Relaxed surfaces of BeThN2 (I-42d)

Miller indices refer to the conventional cell with roughly a = 5.3 Å, c = 6.5 Å. A slab's termination, or an adsorbate's site, needn't be the most stable one. Unless it was free, the lattice is the bulk crystal's, which may come from another functional.

A (211) slab (20 Be, 40 N and 20 Th atoms), relaxed in r2SCAN with the first 28 atoms held:
80
Lattice="5.0415 0 0 -2.2836 16.7942 0 0 0 26.9694" pbc="T T F"
Be 2.14 7.444 11.887
Be -1.522 15.841 11.887
N 3.897 7.202 12.35
N 0.235 15.599 12.35
Th 0.381 2.136 12.455
Th 1.76 10.534 12.455
Th 0 5.226 13.022
Th 1.379 13.623 13.022
N 2.595 1.544 13.096
N 2.214 4.359 13.127
N -1.068 9.941 13.096
N -1.448 12.756 13.127
N 1.376 7.798 13.516
N 2.755 16.195 13.516
Be -0.381 8.315 13.59
Be 0.998 16.712 13.59
Be 2.901 3.007 14.157
Be -0.761 11.405 14.157
N 4.658 2.765 14.62
N 0.996 11.162 14.62
Th 2.521 6.097 14.725
Th -1.142 14.494 14.725
Th 0.761 0.789 15.292
Th 2.14 9.186 15.292
N -0.306 5.505 15.366
N -0.687 8.319 15.397
N 1.073 13.902 15.366
N 0.692 16.717 15.397
Th -1.061 9.138 6.736
Th 3.38 0.013 7.243
N 3.329 11.137 7.217
Be 1.678 11.147 7.518
Th -1.247 13.349 7.541
N 0.948 9.641 7.652
N 0.949 12.529 8.047
N 2.596 15.337 7.953
N 3.179 1.754 8.468
N 0.189 4.839 8.689
N 3.497 8.567 8.723
Th 2.445 3.955 8.855
N 0.054 15.803 8.906
Be 1.908 8.998 8.965
Be -1.543 16.018 9.168
Th -0.382 10.621 9.654
N -1.48 13.019 9.846
Th 1.32 14.025 9.776
Be 0.082 3.864 10.016
Th -0.328 6.761 10.092
N 1.247 9.203 10.448
N 1.343 2.867 10.451
N -2.078 16.623 10.601
Th 2.768 0.711 10.659
N 3.957 4.254 11.015
N 1.651 6.092 10.961
N 0.616 12.257 11.248
Be -0.963 12.791 11.488
Be 2.524 4.795 11.605
N -1.496 12.177 15.662
Be 0.279 3.818 15.802
Be 1.798 12.207 15.809
N 1.974 3.388 16.062
Be -0.015 6.877 16.326
Be 1.337 15.212 16.319
N 1.671 6.789 16.642
N -2.096 15.602 16.608
Be 1.123 2.604 17.36
N 1.354 11.727 17.405
N -0.272 3.321 17.591
Be 2.621 7.591 17.629
Be -0.974 16.083 17.646
Th 3.57 0.653 17.666
N 1.286 0.994 17.707
Th 3.23 4.823 17.691
N 2.285 9.161 17.698
Th -0.457 12.885 17.687
N 0.458 15.387 17.913
N 4.091 6.929 17.967
Th -0.216 9.233 17.969
Be 2.45 10.762 18.095
N -1.143 11.069 18.765

A (301) slab (24 Be, 48 N and 24 Th atoms), relaxed in r2SCAN with the first 42 atoms held:
96
Lattice="5.4087 0 0 0 20.4372 0 0 0 26.0991" pbc="T T F"
Th 0 8.071 11.094
Th 2.704 18.29 11.094
N 1.352 2.057 11.287
N 4.483 3.754 11.311
N 1.352 5.451 11.335
N 4.057 12.276 11.287
N 1.778 13.973 11.311
N 4.057 15.669 11.335
Th 2.704 9.655 11.528
Th 0 19.874 11.528
Be 2.704 1.02 11.963
Be 0 11.239 11.963
N 3.63 6.922 12.18
N 0.926 17.14 12.18
Be 0 2.604 12.398
Be 2.704 12.823 12.398
Th 2.704 4.188 12.832
Th 0 14.407 12.832
N 1.352 8.393 13.026
N 4.483 10.089 13.05
N 4.057 18.611 13.026
N 1.778 20.308 13.05
N 4.057 1.567 13.073
N 1.352 11.786 13.073
Th 0 5.772 13.267
Th 2.704 15.99 13.267
Be 2.704 7.356 13.702
Be 0 17.574 13.702
N 0.926 3.038 13.919
N 3.63 13.257 13.919
Be 0 8.94 14.136
Be 2.704 19.158 14.136
Th 0 0.305 14.571
Th 2.704 10.523 14.571
N 4.057 4.509 14.764
N 1.778 6.206 14.788
N 4.057 7.903 14.812
N 1.352 14.728 14.764
N 4.483 16.425 14.788
N 1.352 18.121 14.812
Th 2.704 1.889 15.006
Th 0 12.107 15.006
N 4.869 18.386 7.31
Th 5.256 0.001 7.658
N 3.194 0.82 7.945
Th 3.449 16.702 8.028
N 0.113 12.163 8.64
N 1.342 16.509 8.68
Th 1.055 5.826 8.779
Be 0.464 17.969 8.778
N 1.022 3.578 8.94
N 3.478 14.396 8.899
N 4.671 6.961 9.016
Be 3.503 8.144 9.097
Be 2.612 20.336 9.143
Th 3.209 11.992 9.172
Th 0.501 14.271 9.284
N 1.262 19.423 9.33
N 3.991 9.732 9.395
Be 0.038 10.647 9.385
Th 2.98 2.564 9.595
N 2.096 7.656 9.9
N 4.521 17.816 9.905
N 3.463 0.257 10.549
Be 0.481 3.365 10.5
Be 3.13 14.591 10.541
N 0.909 10.448 10.684
Be 2.533 6.597 11.085
Be 5.153 16.841 11.068
Be 5.237 3.363 15.014
Be 2.449 13.556 15.031
N 3.613 19.949 15.415
N 0.759 9.703 15.55
Be 3.186 6.595 15.599
Be 0.425 15.806 15.558
N 4.8 2.304 16.199
N 1.817 12.581 16.194
Th 0.275 7.396 16.504
N 1.287 0.228 16.704
Be 2.743 19.75 16.714
N 3.966 10.974 16.77
Th 3.206 16.126 16.815
Th 0.505 18.405 16.927
Be 0.799 1.816 17.002
Be 5.316 10.061 16.956
N 1.967 2.999 17.083
N 3.726 6.382 17.16
N 0.774 16.001 17.2
Th 3.759 4.134 17.32
Be 3.168 12.428 17.321
N 4.046 13.888 17.42
N 2.817 18.234 17.459
Th 0.745 13.695 18.071
N 0.49 9.14 18.154
Th 2.552 9.959 18.441
N 2.165 12.012 18.789

A (211) slab (10 Be, 20 N and 10 Th atoms), relaxed in r2SCAN with the first 15 atoms held:
40
Lattice="5.0415 0 0 1.3789 8.3971 0 0 0 26.5068" pbc="T T F"
N 4.278 3.838 11.246
Be 2.521 4.355 11.32
Be 2.14 7.444 11.887
N 3.897 7.202 12.35
Th 0.381 2.136 12.455
Th 5.041 5.226 13.022
N 2.595 1.544 13.096
N 2.214 4.359 13.127
N 1.376 7.798 13.516
Be 4.661 8.315 13.59
Be 2.901 3.007 14.157
N 4.658 2.765 14.62
Th 2.521 6.097 14.725
Th 0.761 0.789 15.292
N 4.735 5.505 15.366
Th 3.747 0.572 7.298
N 6.244 7.395 8.24
N 4.194 2.164 8.614
Th 2.02 4.969 8.577
N 4.778 4.932 8.697
N 2.28 0.033 8.806
Be 2.093 8.286 9.327
Be 4.94 3.51 9.627
N 1.63 3.317 10.134
Th 4.677 6.687 10.104
Th 2.909 1.551 10.488
N 1.964 5.931 10.699
N 0.274 0.397 10.862
N 4.226 8.237 15.401
Be 5.406 3.888 15.597
Be 5.061 6.953 15.987
N 1.496 7.158 16.572
N 1.499 3.624 16.724
N 1.188 0.877 17.746
Th 3.513 4.608 17.68
Be 2.547 7.602 17.696
Be 0.752 2.47 17.768
Th 3.491 0.505 17.993
N 3.837 6.792 18.256
N 4.25 2.674 18.369

A (310) slab (28 Be, 56 N and 28 Th atoms), relaxed in r2SCAN with the first 40 atoms held:
112
Lattice="6.5695 0 0 0 17.1039 0 0 0 27.5927" pbc="T T F"
N 2.464 2.7 11.682
N 5.748 11.252 11.682
Th 0 6.842 12.086
Be 3.285 6.842 12.086
Be 0 15.394 12.086
Th 3.285 15.394 12.086
N 5.748 2.431 12.49
N 2.464 10.983 12.49
N 0.821 4.727 12.806
N 4.106 13.279 12.806
Th 1.642 0.855 12.941
Be 4.927 0.855 12.941
Be 1.642 9.407 12.941
Th 4.927 9.407 12.941
N 4.106 5.535 13.076
N 0.821 14.087 13.076
N 2.464 7.832 13.392
N 5.748 16.383 13.392
Be 0 3.421 13.796
Th 3.285 3.421 13.796
Th 0 11.973 13.796
Be 3.285 11.973 13.796
N 5.748 7.562 14.201
N 2.464 16.114 14.201
N 4.106 1.306 14.517
N 0.821 9.858 14.517
Th 1.642 5.986 14.652
Be 4.927 5.986 14.652
Be 1.642 14.538 14.652
Th 4.927 14.538 14.652
N 0.821 2.115 14.786
N 4.106 10.667 14.786
N 5.748 4.411 15.102
N 2.464 12.963 15.102
Th 0 0 15.507
Be 3.285 0 15.507
Be 0 8.552 15.507
Th 3.285 8.552 15.507
N 2.464 4.141 15.911
N 5.748 12.693 15.911
Th 1.125 3.231 7.757
N 1.017 5.454 7.848
Th 0.58 9.786 7.779
Be 4.331 3.048 8.348
N 2.3 8.644 8.387
N 5.127 16.112 8.503
Be 6.414 5.818 8.73
N 1.014 12.182 8.773
Th 5.485 13.854 8.755
Th 2.979 16.779 8.825
Th 2.854 6.364 8.947
Be 2.435 13.14 8.898
N 5.755 2.925 9.044
N 1.563 1.437 9.102
N 3.081 3.703 9.078
N 5.559 9.284 9.148
N 2.094 14.685 9.289
N 1.182 10.953 9.615
N 5.422 6.232 9.819
N 3.759 12.539 9.816
Be 5.212 7.895 9.946
Th 3.394 9.991 9.937
Th 6.035 0.671 9.977
Be 2.42 2.467 10.082
Be 0.89 15.219 10.202
Be 6.546 10.104 10.618
N 6.093 14.426 10.704
N 3.953 0.185 11.021
Th 4.848 4.009 10.999
N 2.262 5.907 10.957
N 4.122 8.1 11.156
N 1.106 16.45 11.218
Th 1.54 12.638 11.264
Be 4.663 12.521 11.399
Be 1.806 4.459 11.594
N 0.518 8.927 11.659
N 0.518 15.019 15.934
Be 1.806 2.383 15.999
Be 4.663 11.425 16.194
Th 1.54 11.308 16.329
N 1.106 7.495 16.375
N 4.122 15.846 16.437
N 2.262 0.935 16.636
Th 4.848 2.832 16.593
N 3.953 6.657 16.572
N 6.093 9.519 16.889
Be 6.546 13.842 16.975
Be 0.89 8.727 17.391
Be 2.42 4.374 17.511
Th 6.035 6.17 17.615
Be 5.212 16.05 17.647
Th 3.394 13.954 17.655
N 5.422 0.609 17.774
N 3.759 11.407 17.777
N 1.182 12.992 17.978
N 2.094 9.26 18.304
N 5.559 14.662 18.445
N 3.081 3.139 18.515
N 5.755 3.917 18.549
N 1.563 5.404 18.491
Th 2.854 0.477 18.646
Be 2.435 10.806 18.695
Th 2.979 7.166 18.768
Th 5.485 10.092 18.837
N 1.014 11.763 18.82
Be 6.414 1.023 18.863
N 5.127 7.833 19.089
Be 4.331 3.794 19.245
N 2.3 15.301 19.206
N 1.017 1.388 19.745
Th 1.125 3.611 19.835
Th 0.58 14.16 19.814

A (101) slab (12 Be, 24 N and 12 Th atoms), relaxed in r2SCAN with the first 18 atoms held:
48
Lattice="5.4087 0 0 0 8.5096 0 0 0 28.1468" pbc="T T F"
Th 2.704 3.353 11.986
Th 0 7.608 11.986
N 0.926 1.859 12.508
N 3.63 6.114 12.508
Th 2.704 0.366 13.03
Th 0 4.621 13.03
N 4.057 2.856 13.88
N 1.352 7.111 13.88
Be 0 1.634 14.073
Be 2.704 5.889 14.073
N 4.483 0.14 14.595
N 1.778 4.395 14.595
Be 2.704 2.902 15.117
Be 0 7.157 15.117
N 1.352 1.679 15.31
N 4.057 5.934 15.31
Th 0 4.17 16.161
Th 2.704 8.425 16.161
N 3.647 0.331 8.066
Th 5.021 7.173 8.14
N 0.077 4.441 8.333
Th 2.284 4.63 8.653
Be 2.302 0.841 8.911
Th 4.927 2.039 9.025
N 2.364 2.562 9.209
N 0.873 0.066 9.283
N 4.068 6.204 9.876
Be 5.23 4.886 10.01
N 1.48 5.329 10.801
N 4.744 3.527 10.961
Be 2.955 6.095 11.032
N 4.029 0.934 11.284
Be 5.06 2.078 11.703
N 1.099 6.786 16.615
N 3.673 2.807 17.084
Be 5.299 6.962 17.702
Th 2.623 5.366 17.778
Be 2.282 2.311 17.891
N 1.141 3.445 18.097
N 4.165 8.071 18.121
N 4.953 5.562 18.448
N 1.882 0.874 18.616
Th 5.091 1.589 18.787
Be 0.121 4.205 19.035
Be 2.73 8.053 19.04
N 2.542 6.536 19.806
N 4.737 3.77 20.348
Th 4.483 5.886 20.63
